Relaxed surfaces of ScNiAl2 (Cmcm)

Miller indices refer to the conventional cell with roughly a = 4.0 Å, b = 9.6 Å, c = 6.6 Å. A slab's termination, or an adsorbate's site, needn't be the most stable one. Unless it was free, the lattice is the bulk crystal's, which may come from another functional.

A (010) slab with C added as an adsorbate (Al16CNi8Sc8), relaxed in RPBE with the first 18 atoms held:
33
Lattice="4.0484 6.7656 0 -4.0484 6.7656 0 0 0 23.2187" pbc="T T F"
Sc 0 5.074 6.408
Sc 0 11.84 6.408
Al -2.024 7.142 7.016
Al 2.024 7.142 7.016
Al -2.024 9.772 7.016
Al 2.024 9.772 7.016
Ni 0 1.691 7.532
Ni 0 8.457 7.532
Ni -2.024 5.074 8.313
Ni 2.024 5.074 8.313
Al 0 3.7 8.984
Al 0 6.449 8.984
Al 0 10.465 8.984
Al 0 13.214 8.984
Sc -2.024 8.457 9.787
Sc 2.024 8.457 9.787
Sc -2.024 5.074 10.931
Sc 2.024 5.074 10.931
Al 0.001 0.319 11.756
Al 0.001 3.064 11.756
Al -0.001 7.085 11.756
Al -0.001 9.829 11.756
Ni -2.024 8.457 12.319
Ni 2.024 8.457 12.414
Ni 0 5.074 13.235
Ni 0 11.84 13.235
Al -2.024 3.816 13.708
Al 2.024 6.332 13.708
Al 2.024 3.652 13.761
Al -2.024 6.496 13.761
Sc -0.09 1.691 14.419
Sc 0.09 8.457 14.419
C -2.024 8.457 14.517
